Relaxed structures from a DFT study of the bcc Mo(110) / 7 atomic planes of Ta-terminated rock-salt TaN(111) / fcc Cu(111) junction

They can include metastable forms and reference structures, such as a clean host or a free molecule. Learned potentials proposed many of the starting structures, and made any amorphous part.

The stack (Cu59Mo50N27Ta36), relaxed in r2SCAN under constraints:
172
Lattice="5.1942 0 0 -2.5575 13.4716 0 0 0 43" pbc="T T F"
Mo 3.768 0.674 6.5
Mo 0.915 2.021 6.5
Mo 3.256 3.368 6.5
Mo 0.403 4.715 6.5
Mo 2.745 6.062 6.5
Mo -0.108 7.409 6.5
Mo 2.233 8.757 6.5
Mo -0.62 10.104 6.5
Mo 1.722 11.451 6.5
Mo -1.131 12.798 6.5
Mo 0 0 8.732
Mo 2.341 1.347 8.732
Mo -0.511 2.694 8.732
Mo 1.83 4.041 8.732
Mo -1.023 5.389 8.732
Mo 1.318 6.736 8.732
Mo -1.535 8.083 8.732
Mo 0.807 9.43 8.732
Mo -2.046 10.777 8.732
Mo 0.295 12.124 8.732
Mo 3.774 0.669 10.98
Mo 0.923 2.011 10.967
Mo 3.262 3.357 10.959
Mo 0.405 4.708 10.958
Mo 2.743 6.066 10.956
Mo -0.115 7.42 10.954
Mo 2.22 8.768 10.962
Mo -0.631 10.111 10.976
Mo 1.716 11.457 10.979
Mo -1.13 12.798 10.98
Mo -1.02 5.385 13.145
Mo 2.364 1.331 13.213
Mo -0.486 2.68 13.198
Mo 1.845 4.034 13.17
Mo 1.307 6.735 13.157
Mo 3.636 8.088 13.184
Mo 0.782 9.442 13.197
Mo 3.13 10.782 13.224
Mo 0.289 12.121 13.236
Mo -2.544 13.461 13.23
Mo 1.045 2.033 15.427
Mo 3.369 3.36 15.385
Mo 0.453 4.728 15.403
Mo 2.715 6.061 15.394
Mo -0.202 7.418 15.363
Mo 2.097 8.737 15.407
Mo 3.856 0.679 15.465
Mo -0.735 10.077 15.457
Mo 1.665 11.427 15.481
Mo -1.105 12.796 15.481
Ta 0.157 0.098 17.761
Ta 2.68 1.582 17.775
Ta 0.099 3.079 17.762
Ta 2.783 4.608 17.765
Ta 0.305 6.113 17.803
Ta 3.041 7.669 17.75
Ta 0.405 9.159 17.776
Ta 2.969 10.652 17.78
Ta 0.26 12.108 17.786
N 4.442 1.609 19.025
N -0.638 4.688 19.128
N 1.981 6.16 19.072
N 2.065 9.125 19.061
N 1.969 12.092 19.076
N 1.98 0.112 19.221
N 1.963 3.137 19.165
N -0.495 7.674 19.225
N -0.494 10.6 19.245
Ta 0.97 1.646 20.444
Ta 3.589 6.221 20.443
Ta 3.892 0.141 20.499
Ta 3.876 3.132 20.49
Ta 1.096 4.599 20.528
Ta 1.316 7.662 20.49
Ta -1.539 9.134 20.523
Ta 1.361 10.612 20.517
Ta -1.55 12.102 20.498
N 2.82 1.614 21.622
N 0.214 6.207 21.607
N 0.294 9.157 21.705
N 0.308 12.114 21.68
N 2.949 4.62 21.798
N 0.442 0.128 21.979
N 0.423 3.073 21.953
N 3.03 7.675 22.004
N 3.086 10.65 22.033
Ta 1.973 6.122 23.03
Ta 4.562 1.619 23.15
Ta -0.398 4.701 23.059
Ta -0.323 7.63 23.128
Ta 2.282 0.146 23.161
Ta 2.27 3.041 23.156
Ta 2.014 9.164 23.171
Ta -0.263 10.669 23.194
Ta 2.026 12.139 23.206
N 3.811 6.14 24.348
N 1.248 1.674 24.42
N 1.297 4.598 24.418
N -1.295 9.101 24.409
N 3.93 3.197 24.498
N 1.354 7.617 24.521
N -1.267 12.133 24.487
N 3.988 0.17 24.648
N 1.425 10.626 24.655
Ta 0.399 6.116 25.745
Ta 0.404 3.199 25.841
Ta 2.993 4.672 25.799
Ta 3.042 7.588 25.829
Ta 0.473 9.089 25.839
Ta 0.581 0.213 25.86
Ta 3.048 1.706 25.85
Ta -1.998 10.556 25.852
Ta 0.605 12.134 25.901
Cu 3.742 3.426 27.932
Cu 1.396 4.768 27.913
Cu -1.118 6.07 27.898
Cu 1.186 7.299 27.926
Cu -1.119 8.683 27.947
Cu 2.582 12.082 27.932
Cu 4.476 1.019 27.984
Cu 1.475 2.262 28.004
Cu 1.806 9.696 27.99
Cu -0.36 10.987 28.03
Cu -0.344 13.45 28.019
Cu 3.142 1.296 30.02
Cu 2.005 3.505 30.032
Cu 0.597 5.722 30.014
Cu 2.062 7.991 30.039
Cu 3.232 10.202 29.971
Cu 0.596 1.15 30.056
Cu -0.52 3.439 30.089
Cu 3.163 5.668 30.051
Cu -0.567 7.857 30.074
Cu 0.611 10.137 30.098
Cu -0.835 12.381 30.098
Cu 1.703 12.493 30.072
Cu 4.47 1.95 32.08
Cu 1.864 1.978 32.074
Cu 0.647 4.226 32.09
Cu 3.237 4.199 32.083
Cu -0.687 6.432 32.089
Cu 1.913 6.463 32.067
Cu 0.653 8.682 32.095
Cu 3.26 8.707 32.072
Cu -0.677 10.931 32.092
Cu 1.932 10.942 32.061
Cu -2.035 13.185 32.095
Cu 0.551 13.214 32.088
Cu 1.878 0.463 34.102
Cu 4.475 0.463 34.102
Cu 0.586 2.708 34.102
Cu 3.183 2.708 34.102
Cu -0.706 4.953 34.102
Cu 1.891 4.953 34.102
Cu 0.599 7.198 34.102
Cu 3.197 7.198 34.102
Cu -0.692 9.444 34.102
Cu 1.905 9.444 34.102
Cu -1.984 11.689 34.102
Cu 0.613 11.689 34.102
Cu 0.579 1.209 36.127
Cu 3.176 1.209 36.127
Cu 1.884 3.455 36.127
Cu 4.481 3.455 36.127
Cu 0.592 5.7 36.127
Cu 3.189 5.7 36.127
Cu -0.7 7.945 36.127
Cu 1.897 7.945 36.127
Cu 0.605 10.19 36.127
Cu 3.202 10.19 36.127
Cu -0.687 12.436 36.127
Cu 1.91 12.436 36.127

The stack (Cu58Mo50N27Ta36), relaxed in r2SCAN under constraints:
171
Lattice="5.1942 0 0 -2.5575 13.4716 0 0 0 43" pbc="T T F"
Mo 3.768 0.674 6.5
Mo 0.915 2.021 6.5
Mo 3.256 3.368 6.5
Mo 0.403 4.715 6.5
Mo 2.745 6.062 6.5
Mo -0.108 7.409 6.5
Mo 2.233 8.757 6.5
Mo -0.62 10.104 6.5
Mo 1.722 11.451 6.5
Mo -1.131 12.798 6.5
Mo 0 0 8.732
Mo 2.341 1.347 8.732
Mo -0.511 2.694 8.732
Mo 1.83 4.041 8.732
Mo -1.023 5.389 8.732
Mo 1.318 6.736 8.732
Mo -1.535 8.083 8.732
Mo 0.807 9.43 8.732
Mo -2.046 10.777 8.732
Mo 0.295 12.124 8.732
Mo 3.769 0.67 10.956
Mo 0.912 2.028 10.956
Mo 3.248 3.381 10.954
Mo 0.39 4.727 10.966
Mo 2.734 6.07 10.978
Mo -0.113 7.412 10.981
Mo 2.236 8.754 10.979
Mo -0.613 10.096 10.975
Mo 1.73 11.44 10.964
Mo -1.126 12.788 10.957
Mo 2.345 1.349 13.144
Mo 4.667 2.697 13.165
Mo 1.804 4.053 13.188
Mo 4.145 5.4 13.208
Mo 1.303 6.738 13.233
Mo 3.659 8.076 13.238
Mo 0.822 9.415 13.228
Mo -2.023 10.757 13.203
Mo 0.321 12.113 13.186
Mo -2.546 13.466 13.16
Mo 3.799 0.683 15.416
Mo 0.865 2.03 15.373
Mo 3.148 3.377 15.379
Mo 0.268 4.697 15.424
Mo 1.848 11.455 15.406
Mo -1.035 12.796 15.363
Mo 2.638 6.031 15.476
Mo -0.145 7.39 15.493
Mo 2.273 8.751 15.477
Mo -0.513 10.11 15.457
Ta 1.053 0.613 17.748
Ta -1.66 11.033 17.738
Ta 3.747 2.129 17.798
Ta 1.288 3.661 17.756
Ta 3.827 5.162 17.807
Ta 1.176 6.623 17.792
Ta -1.529 8.081 17.774
Ta 0.994 9.538 17.771
Ta 0.936 12.537 17.757
N 0.257 2.171 19.036
N 2.713 12.613 18.973
N 0.295 5.102 19.093
N 2.707 9.539 19.076
N 2.849 0.663 19.175
N 2.934 3.637 19.248
N 0.2 8.115 19.188
N 0.2 11.095 19.157
N 2.922 6.594 19.265
Ta -0.806 9.718 20.412
Ta 2.113 11.123 20.449
Ta -0.76 12.632 20.445
Ta 4.711 0.62 20.464
Ta 1.848 2.118 20.481
Ta -0.443 3.606 20.51
Ta 1.894 5.117 20.517
Ta -0.402 6.599 20.553
Ta 1.938 8.062 20.576
N 1.026 9.685 21.606
N 1.073 12.625 21.649
N 3.693 2.119 21.666
N 3.735 5.095 21.679
N -1.372 8.104 21.796
N -1.362 11.156 21.948
N 1.247 0.656 21.969
N 1.302 3.616 22
N 1.315 6.533 22.032
Ta 0.44 8.178 23.093
Ta 2.816 9.589 23.053
Ta 0.49 11.091 23.126
Ta -2.378 12.635 23.117
Ta 3.09 0.661 23.155
Ta 0.22 2.156 23.159
Ta 3.106 3.63 23.172
Ta 0.246 5.09 23.194
Ta 3.15 6.559 23.182
N -0.498 12.617 24.344
N -0.559 9.577 24.401
N 2.063 2.165 24.471
N 2.094 5.072 24.454
N 2.237 8.101 24.48
N 2.198 11.11 24.5
N 4.797 0.642 24.578
N -0.298 3.616 24.649
N -0.437 6.735 24.554
Ta 1.301 6.631 25.718
Ta 1.281 9.604 25.713
Ta 1.302 12.606 25.749
Ta 1.334 0.6 25.83
Ta 3.873 2.148 25.755
Ta 3.887 5.135 25.761
Ta -1.259 11.121 25.761
Ta -1.305 8.147 26.044
Ta 1.345 3.626 26.094
Cu 0.021 1.58 27.943
Cu 3.941 3.724 27.938
Cu 2.563 5.857 27.905
Cu -0.033 5.966 27.897
Cu 1.368 8.067 27.911
Cu -0.086 10.076 27.893
Cu 2.589 10.198 27.876
Cu -0.074 12.513 27.897
Cu 2.666 12.586 27.89
Cu 2.556 1.595 27.965
Cu -1.299 11.257 29.849
Cu 1.289 11.28 29.793
Cu 0.012 4.514 29.923
Cu 2.591 4.484 29.932
Cu 3.877 6.746 29.888
Cu 2.62 8.959 29.945
Cu 2.565 0.103 30.016
Cu 5.166 0.103 30.03
Cu 1.279 2.317 29.956
Cu 3.886 2.295 29.987
Cu 1.298 6.706 29.956
Cu 0.027 8.924 29.97
Cu -1.291 9.758 31.946
Cu 1.306 9.769 31.944
Cu 0.007 11.985 31.937
Cu 2.599 11.981 31.936
Cu 1.272 0.786 32.008
Cu 3.865 0.783 32.013
Cu -0.014 3.031 31.979
Cu 2.576 3.022 31.981
Cu 1.292 5.248 31.972
Cu 3.886 5.263 31.956
Cu -0.012 7.488 31.971
Cu 2.596 7.502 31.964
Cu -0.032 1.515 33.987
Cu 2.566 1.515 33.987
Cu 1.274 3.76 33.987
Cu 3.871 3.76 33.987
Cu -0.018 6.005 33.987
Cu 2.579 6.005 33.987
Cu -1.31 8.251 33.987
Cu 1.287 8.251 33.987
Cu -0.005 10.496 33.987
Cu 2.592 10.496 33.987
Cu -1.297 12.741 33.987
Cu 1.3 12.741 33.987
Cu 2.558 0.016 36.012
Cu 5.155 0.016 36.012
Cu 1.266 2.261 36.012
Cu 3.863 2.261 36.012
Cu -0.026 4.507 36.012
Cu 2.571 4.507 36.012
Cu 1.279 6.752 36.012
Cu 3.876 6.752 36.012
Cu -0.013 8.997 36.012
Cu 2.584 8.997 36.012
Cu -1.305 11.243 36.012
Cu 1.292 11.243 36.012

The stack (Cu61Mo50N27Ta36), relaxed in r2SCAN under constraints:
174
Lattice="5.1942 0 0 -2.5575 13.4716 0 0 0 43" pbc="T T F"
Mo 3.768 0.674 6.5
Mo 0.915 2.021 6.5
Mo 3.256 3.368 6.5
Mo 0.403 4.715 6.5
Mo 2.745 6.062 6.5
Mo -0.108 7.409 6.5
Mo 2.233 8.757 6.5
Mo -0.62 10.104 6.5
Mo 1.722 11.451 6.5
Mo -1.131 12.798 6.5
Mo 0 0 8.732
Mo 2.341 1.347 8.732
Mo -0.511 2.694 8.732
Mo 1.83 4.041 8.732
Mo -1.023 5.389 8.732
Mo 1.318 6.736 8.732
Mo -1.535 8.083 8.732
Mo 0.807 9.43 8.732
Mo -2.046 10.777 8.732
Mo 0.295 12.124 8.732
Mo 3.767 0.678 10.955
Mo 0.909 2.034 10.954
Mo 3.244 3.379 10.962
Mo 0.391 4.723 10.977
Mo 2.738 6.066 10.979
Mo -0.108 7.407 10.98
Mo 2.241 8.75 10.978
Mo -0.61 10.094 10.968
Mo 1.73 11.44 10.958
Mo -1.127 12.792 10.956
Mo 0.007 0.001 13.142
Mo 2.332 1.35 13.155
Mo 4.655 2.7 13.187
Mo 1.803 4.053 13.2
Mo 4.15 5.392 13.226
Mo 1.312 6.73 13.24
Mo -1.523 8.071 13.228
Mo 0.828 9.414 13.211
Mo -2.019 10.761 13.194
Mo 0.318 12.121 13.169
Mo 3.746 0.679 15.414
Mo 0.818 2.03 15.364
Mo 3.117 3.353 15.41
Mo -0.485 10.115 15.42
Mo 1.845 11.452 15.381
Mo -1.071 12.811 15.376
Mo 0.28 4.685 15.467
Mo 2.678 6.036 15.485
Mo -0.093 7.401 15.484
Mo 2.316 8.758 15.463
Ta -1.491 11.149 17.726
Ta 1.334 0.735 17.772
Ta 4.022 2.271 17.798
Ta 1.441 3.764 17.775
Ta 3.96 5.246 17.793
Ta 1.256 6.694 17.792
Ta -1.412 8.169 17.758
Ta 1.101 9.635 17.755
Ta 1.153 12.675 17.766
N 2.861 9.684 19.001
N -2.248 12.727 18.97
N 0.443 2.312 19.144
N 2.958 6.684 19.093
N 0.384 11.208 19.14
N 3.082 0.769 19.2
N 3.057 3.69 19.183
N 0.403 8.196 19.218
N 0.501 5.214 19.257
Ta -0.613 9.761 20.432
Ta 2.302 11.212 20.44
Ta 4.914 0.696 20.467
Ta 2.047 2.139 20.49
Ta -0.566 6.739 20.486
Ta 2.312 8.232 20.489
Ta -0.557 12.734 20.454
Ta -0.496 3.817 20.552
Ta 2.33 5.21 20.567
N 3.864 2.158 21.638
N 1.283 6.765 21.642
N 1.247 9.755 21.625
N 1.276 12.703 21.655
N 1.329 3.729 21.821
N -1.15 11.235 21.947
N 1.427 0.703 22
N 4.098 5.333 22.008
N -1.147 8.274 21.955
Ta 3.193 3.715 23.043
Ta 0.375 2.242 23.077
Ta 0.7 8.263 23.121
Ta 2.992 9.761 23.144
Ta 3.266 0.744 23.154
Ta 0.724 5.337 23.181
Ta 3.009 6.772 23.15
Ta 0.702 11.22 23.158
Ta -2.19 12.722 23.16
N 2.243 2.258 24.365
N -0.284 3.8 24.426
N -0.329 6.756 24.41
N -0.317 9.741 24.416
N -0.312 12.731 24.411
N 2.398 5.229 24.546
N 4.966 0.77 24.578
N 2.362 8.24 24.574
N 2.429 11.237 24.628
Ta 1.514 0.773 25.83
Ta 4.028 2.29 25.773
Ta 1.424 3.754 25.787
Ta 1.418 6.73 25.816
Ta -1.104 8.246 25.815
Ta 1.516 9.727 25.827
Ta 1.47 12.752 25.805
Ta 4.092 5.23 25.876
Ta -1.007 11.253 25.897
Cu -0.374 6.943 27.928
Cu 2.544 3.084 28.003
Cu -0.198 3.361 27.99
Cu 2.389 7.618 28.027
Cu 0.238 9.057 28.019
Cu 3.234 9.928 27.994
Cu 2.779 12.573 28.003
Cu -0.178 12.868 27.994
Cu 3.889 1.095 28.079
Cu 1.168 5.255 28.059
Cu 1.137 11.069 28.055
Cu 1.033 1.354 28.265
Cu 3.431 5.219 28.353
Cu -1.41 8.342 30.035
Cu 1.189 3.811 30.117
Cu 1.159 8.356 30.144
Cu -0.236 10.619 30.051
Cu 1.206 12.834 30.092
Cu 2.489 1.593 30.18
Cu 3.762 3.79 30.225
Cu -0.172 6.036 30.181
Cu 2.357 6.17 30.231
Cu 2.405 10.617 30.17
Cu -1.398 12.895 30.194
Cu -0.194 1.641 30.274
Cu -0.163 9.109 32.149
Cu 2.442 0.102 32.196
Cu 5.013 0.089 32.202
Cu 1.153 2.356 32.202
Cu 3.72 2.353 32.241
Cu -0.14 4.59 32.197
Cu 2.436 4.612 32.187
Cu 1.112 6.872 32.209
Cu 3.739 6.868 32.178
Cu 2.458 9.084 32.165
Cu -1.453 11.333 32.172
Cu 1.124 11.335 32.167
Cu 1.114 0.856 34.21
Cu 3.712 0.856 34.21
Cu -0.178 3.101 34.21
Cu 2.42 3.101 34.21
Cu 1.128 5.346 34.21
Cu 3.725 5.346 34.21
Cu -0.164 7.591 34.21
Cu 2.433 7.591 34.21
Cu -1.456 9.837 34.21
Cu 1.141 9.837 34.21
Cu -0.151 12.082 34.21
Cu 2.446 12.082 34.21
Cu -0.185 1.602 36.235
Cu 2.412 1.602 36.235
Cu 1.12 3.847 36.235
Cu 3.717 3.847 36.235
Cu -0.172 6.093 36.235
Cu 2.425 6.093 36.235
Cu -1.464 8.338 36.235
Cu 1.133 8.338 36.235
Cu -0.159 10.583 36.235
Cu 2.438 10.583 36.235
Cu -1.451 12.829 36.235
Cu 1.146 12.829 36.235

One of the parted halves (Mo50), relaxed in r2SCAN with the first 20 atoms held:
50
Lattice="5.1942 0 0 -2.5575 13.4716 0 0 0 43" pbc="T T F"
Mo 3.768 0.674 6.5
Mo 0.915 2.021 6.5
Mo 3.256 3.368 6.5
Mo 0.403 4.715 6.5
Mo 2.745 6.062 6.5
Mo -0.108 7.409 6.5
Mo 2.233 8.757 6.5
Mo -0.62 10.104 6.5
Mo 1.722 11.451 6.5
Mo -1.131 12.798 6.5
Mo 0 0 8.732
Mo 2.341 1.347 8.732
Mo -0.511 2.694 8.732
Mo 1.83 4.041 8.732
Mo -1.023 5.389 8.732
Mo 1.318 6.736 8.732
Mo -1.535 8.083 8.732
Mo 0.807 9.43 8.732
Mo -2.046 10.777 8.732
Mo 0.295 12.124 8.732
Mo 3.768 0.674 10.965
Mo 0.915 2.021 10.965
Mo 3.256 3.368 10.965
Mo 0.403 4.715 10.965
Mo 2.745 6.062 10.965
Mo -0.108 7.409 10.965
Mo 2.233 8.757 10.965
Mo -0.62 10.104 10.965
Mo 1.722 11.451 10.965
Mo -1.131 12.798 10.965
Mo 0 0 13.209
Mo 2.341 1.347 13.208
Mo -0.512 2.694 13.209
Mo 1.83 4.042 13.208
Mo -1.023 5.389 13.209
Mo 1.319 6.736 13.208
Mo -1.535 8.083 13.208
Mo 0.807 9.43 13.208
Mo -2.046 10.778 13.209
Mo 0.295 12.125 13.208
Mo 3.767 0.673 15.336
Mo 0.915 2.022 15.335
Mo 3.256 3.367 15.335
Mo 0.404 4.717 15.335
Mo 2.745 6.062 15.335
Mo -0.108 7.411 15.335
Mo 2.233 8.756 15.335
Mo -0.62 10.104 15.335
Mo 1.721 11.451 15.335
Mo -1.132 12.799 15.335

One of the parted halves (Cu60N27Ta36), relaxed in r2SCAN with the first 24 atoms held:
123
Lattice="5.1942 0 0 -2.5575 13.4716 0 0 0 43" pbc="T T F"
Cu 0.008 0.771 34.148
Cu 2.606 0.771 34.148
Cu 1.314 3.016 34.148
Cu 3.911 3.016 34.148
Cu 0.022 5.261 34.148
Cu 2.619 5.261 34.148
Cu -1.27 7.507 34.148
Cu 1.327 7.507 34.148
Cu 0.035 9.752 34.148
Cu 2.632 9.752 34.148
Cu -1.257 11.997 34.148
Cu 1.34 11.997 34.148
Cu 1.306 1.517 36.173
Cu 3.903 1.517 36.173
Cu 0.014 3.763 36.173
Cu 2.611 3.763 36.173
Cu 1.319 6.008 36.173
Cu 3.916 6.008 36.173
Cu 0.027 8.253 36.173
Cu 2.624 8.253 36.173
Cu -1.265 10.499 36.173
Cu 1.332 10.499 36.173
Cu 0.04 12.744 36.173
Cu 2.638 12.744 36.173
Ta 1.187 0.716 17.821
Ta 3.763 2.215 17.836
Ta 1.187 3.715 17.837
Ta 1.155 6.686 17.836
Ta -1.392 8.186 17.84
Ta 1.147 9.675 17.82
Ta -1.386 11.181 17.843
Ta 1.15 12.681 17.788
Ta 3.798 5.192 17.857
N -2.299 12.686 19.031
N 0.251 2.236 19.105
N 2.881 6.686 19.074
N 2.88 9.684 19.05
N 2.982 0.68 19.206
N 2.91 3.681 19.179
N 0.408 8.201 19.237
N 0.438 11.201 19.228
N 0.429 5.194 19.259
Ta 1.955 2.127 20.399
Ta 4.84 0.673 20.479
Ta -0.595 6.69 20.451
Ta 2.286 8.196 20.493
Ta -0.588 9.727 20.45
Ta 2.303 11.193 20.489
Ta -0.603 12.677 20.492
Ta -0.558 3.752 20.571
Ta 2.29 5.207 20.571
N 3.757 2.126 21.61
N 1.237 6.743 21.637
N 1.243 9.706 21.657
N 1.229 12.671 21.671
N 1.302 3.707 21.796
N -1.168 8.223 21.944
N 1.381 0.722 21.96
N 4.043 5.309 21.993
N -1.16 11.168 21.985
Ta 3.209 0.744 23.143
Ta 0.315 2.231 23.064
Ta 3.158 3.665 23.059
Ta -2.199 12.704 23.104
Ta 0.654 5.32 23.167
Ta 2.963 6.751 23.154
Ta 0.657 8.2 23.151
Ta 2.967 9.697 23.157
Ta 0.679 11.183 23.169
N 2.16 2.252 24.374
N -0.345 3.74 24.447
N -0.365 6.72 24.449
N -0.35 9.707 24.392
N -0.328 12.708 24.398
N 4.89 0.741 24.536
N 2.307 5.158 24.507
N 2.369 8.212 24.639
N 2.351 11.239 24.595
Ta 1.413 0.752 25.796
Ta 3.911 2.202 25.807
Ta 3.986 5.194 25.808
Ta 1.446 6.664 25.84
Ta 1.419 9.728 25.813
Ta -1.098 11.201 25.8
Ta 1.321 3.745 25.853
Ta -1.06 8.254 25.87
Ta 1.431 12.764 25.852
Cu 2.847 0.482 28.033
Cu 0.011 0.938 27.976
Cu 1.9 2.639 28.046
Cu 4.402 3.368 27.999
Cu 2.51 5.064 27.988
Cu 0.135 5.586 28.02
Cu 2.715 9.722 28.028
Cu -0.126 9.863 28.013
Cu 3.534 7.27 28.103
Cu 1.121 7.839 28.07
Cu 1.351 11.741 28.141
Cu -1.393 12.22 28.085
Cu 3.928 1.596 30.031
Cu 1.342 1.445 30.093
Cu 0.253 3.802 30.085
Cu 2.763 3.769 30.09
Cu 3.988 5.936 30.111
Cu 1.42 6.083 30.067
Cu -0.11 8.261 30.097
Cu 2.576 8.291 30.133
Cu 1.269 10.408 30.14
Cu -1.324 10.56 30.1
Cu 0.031 12.707 30.126
Cu 2.553 12.801 30.105
Cu 1.287 0.014 32.133
Cu 3.878 0.054 32.126
Cu 0.03 2.269 32.101
Cu 2.619 2.273 32.114
Cu 1.393 4.535 32.126
Cu 3.986 4.496 32.133
Cu 0.062 6.754 32.116
Cu 2.673 6.761 32.126
Cu -1.285 9.024 32.14
Cu 1.304 8.983 32.149
Cu 0.018 11.248 32.141
Cu 2.6 11.26 32.121

One of the parted halves (Mo50N27Ta36), relaxed in r2SCAN with the first 20 atoms held:
113
Lattice="5.1942 0 0 -2.5575 13.4716 0 0 0 43" pbc="T T F"
Mo 3.768 0.674 6.5
Mo 0.915 2.021 6.5
Mo 3.256 3.368 6.5
Mo 0.403 4.715 6.5
Mo 2.745 6.062 6.5
Mo -0.108 7.409 6.5
Mo 2.233 8.757 6.5
Mo -0.62 10.104 6.5
Mo 1.722 11.451 6.5
Mo -1.131 12.798 6.5
Mo 0 0 8.732
Mo 2.341 1.347 8.732
Mo -0.511 2.694 8.732
Mo 1.83 4.041 8.732
Mo -1.023 5.389 8.732
Mo 1.318 6.736 8.732
Mo -1.535 8.083 8.732
Mo 0.807 9.43 8.732
Mo -2.046 10.777 8.732
Mo 0.295 12.124 8.732
Mo 3.767 0.676 10.956
Mo 0.908 2.032 10.955
Mo 3.244 3.379 10.96
Mo 0.389 4.723 10.975
Mo 2.736 6.066 10.979
Mo -0.11 7.408 10.98
Mo 2.238 8.75 10.978
Mo -0.612 10.094 10.97
Mo 1.729 11.44 10.96
Mo -1.128 12.79 10.956
Mo 0.006 0 13.145
Mo 2.333 1.349 13.151
Mo 4.655 2.698 13.184
Mo 1.8 4.052 13.196
Mo 4.147 5.393 13.222
Mo 1.307 6.73 13.239
Mo -1.529 8.072 13.231
Mo 0.824 9.413 13.214
Mo -2.023 10.759 13.196
Mo 0.317 12.12 13.173
Mo 3.755 0.677 15.418
Mo 0.827 2.03 15.366
Mo 3.118 3.357 15.4
Mo -0.492 10.117 15.428
Mo 1.844 11.451 15.383
Mo -1.067 12.807 15.372
Mo 0.271 4.685 15.458
Mo 2.663 6.031 15.483
Mo -0.109 7.399 15.484
Mo 2.302 8.755 15.468
Ta -1.538 11.117 17.726
Ta 1.262 0.704 17.772
Ta 3.964 2.242 17.797
Ta 1.395 3.741 17.778
Ta 3.929 5.224 17.793
Ta 1.226 6.674 17.794
Ta -1.44 8.147 17.757
Ta 1.069 9.609 17.759
Ta 1.088 12.642 17.76
N 2.822 9.648 19.016
N -2.31 12.693 18.965
N 0.385 2.286 19.145
N 2.923 6.664 19.092
N 0.33 11.177 19.144
N 3.027 0.741 19.185
N 3.013 3.672 19.184
N 0.357 8.171 19.224
N 0.459 5.189 19.26
Ta -0.664 9.741 20.437
Ta 2.247 11.186 20.445
Ta 4.856 0.658 20.469
Ta 2.004 2.108 20.474
Ta -0.608 6.704 20.49
Ta 2.249 8.192 20.511
Ta -0.608 12.714 20.455
Ta -0.542 3.788 20.566
Ta 2.293 5.195 20.564
N 3.808 2.127 21.635
N 1.185 9.731 21.629
N 1.232 6.715 21.669
N 1.212 12.679 21.67
N 1.304 3.712 21.831
N -1.214 11.217 21.949
N 1.369 0.701 21.991
N 4.04 5.319 22.023
N -1.19 8.25 21.959
Ta 3.166 3.692 23.047
Ta 0.317 2.236 23.076
Ta 0.651 8.233 23.128
Ta 2.928 9.733 23.137
Ta -2.246 12.723 23.136
Ta 3.204 0.743 23.168
Ta 0.656 5.306 23.221
Ta 2.961 6.778 23.158
Ta 0.634 11.191 23.165
N 2.187 2.248 24.368
N -0.371 6.76 24.416
N -0.393 9.718 24.389
N -0.365 12.715 24.388
N -0.304 3.764 24.455
N 2.358 5.198 24.516
N 4.926 0.755 24.561
N 2.349 8.239 24.595
N 2.364 11.236 24.577
Ta 1.467 0.759 25.794
Ta 4.013 2.252 25.771
Ta 1.424 3.731 25.791
Ta 4.04 5.235 25.79
Ta 1.422 6.728 25.795
Ta -1.092 8.238 25.832
Ta 1.446 9.738 25.785
Ta -1.084 11.242 25.813
Ta 1.455 12.729 25.793

One of the parted halves (Cu60), relaxed in r2SCAN with the first 24 atoms held:
60
Lattice="5.1942 0 0 -2.5575 13.4716 0 0 0 43" pbc="T T F"
Cu 0.008 0.771 34.148
Cu 2.606 0.771 34.148
Cu 1.314 3.016 34.148
Cu 3.911 3.016 34.148
Cu 0.022 5.261 34.148
Cu 2.619 5.261 34.148
Cu -1.27 7.507 34.148
Cu 1.327 7.507 34.148
Cu 0.035 9.752 34.148
Cu 2.632 9.752 34.148
Cu -1.257 11.997 34.148
Cu 1.34 11.997 34.148
Cu 1.306 1.517 36.173
Cu 3.903 1.517 36.173
Cu 0.014 3.763 36.173
Cu 2.611 3.763 36.173
Cu 1.319 6.008 36.173
Cu 3.916 6.008 36.173
Cu 0.027 8.253 36.173
Cu 2.624 8.253 36.173
Cu -1.265 10.499 36.173
Cu 1.332 10.499 36.173
Cu 0.04 12.744 36.173
Cu 2.638 12.744 36.173
Cu 0.013 0.777 28.102
Cu 2.614 0.777 28.104
Cu 1.321 3.022 28.105
Cu 3.916 3.023 28.106
Cu 0.028 5.268 28.106
Cu 2.625 5.266 28.106
Cu -1.265 7.511 28.106
Cu 1.337 7.513 28.106
Cu 0.046 9.76 28.103
Cu 2.64 9.759 28.105
Cu -1.25 12.004 28.105
Cu 1.349 12.003 28.102
Cu 1.317 1.525 30.103
Cu 3.915 1.526 30.103
Cu 0.026 3.771 30.104
Cu 2.622 3.772 30.105
Cu 1.332 6.016 30.105
Cu 3.928 6.017 30.105
Cu 0.041 8.263 30.103
Cu 2.638 8.264 30.105
Cu -1.252 10.508 30.103
Cu 1.346 10.509 30.103
Cu 0.053 12.751 30.103
Cu 2.65 12.753 30.102
Cu 1.308 0.027 32.125
Cu 3.905 0.026 32.127
Cu 0.016 2.271 32.127
Cu 2.613 2.271 32.126
Cu 1.321 4.516 32.127
Cu 3.919 4.516 32.127
Cu 0.031 6.762 32.127
Cu 2.627 6.763 32.128
Cu -1.261 9.008 32.127
Cu 1.336 9.009 32.127
Cu 0.044 11.252 32.127
Cu 2.641 11.254 32.126
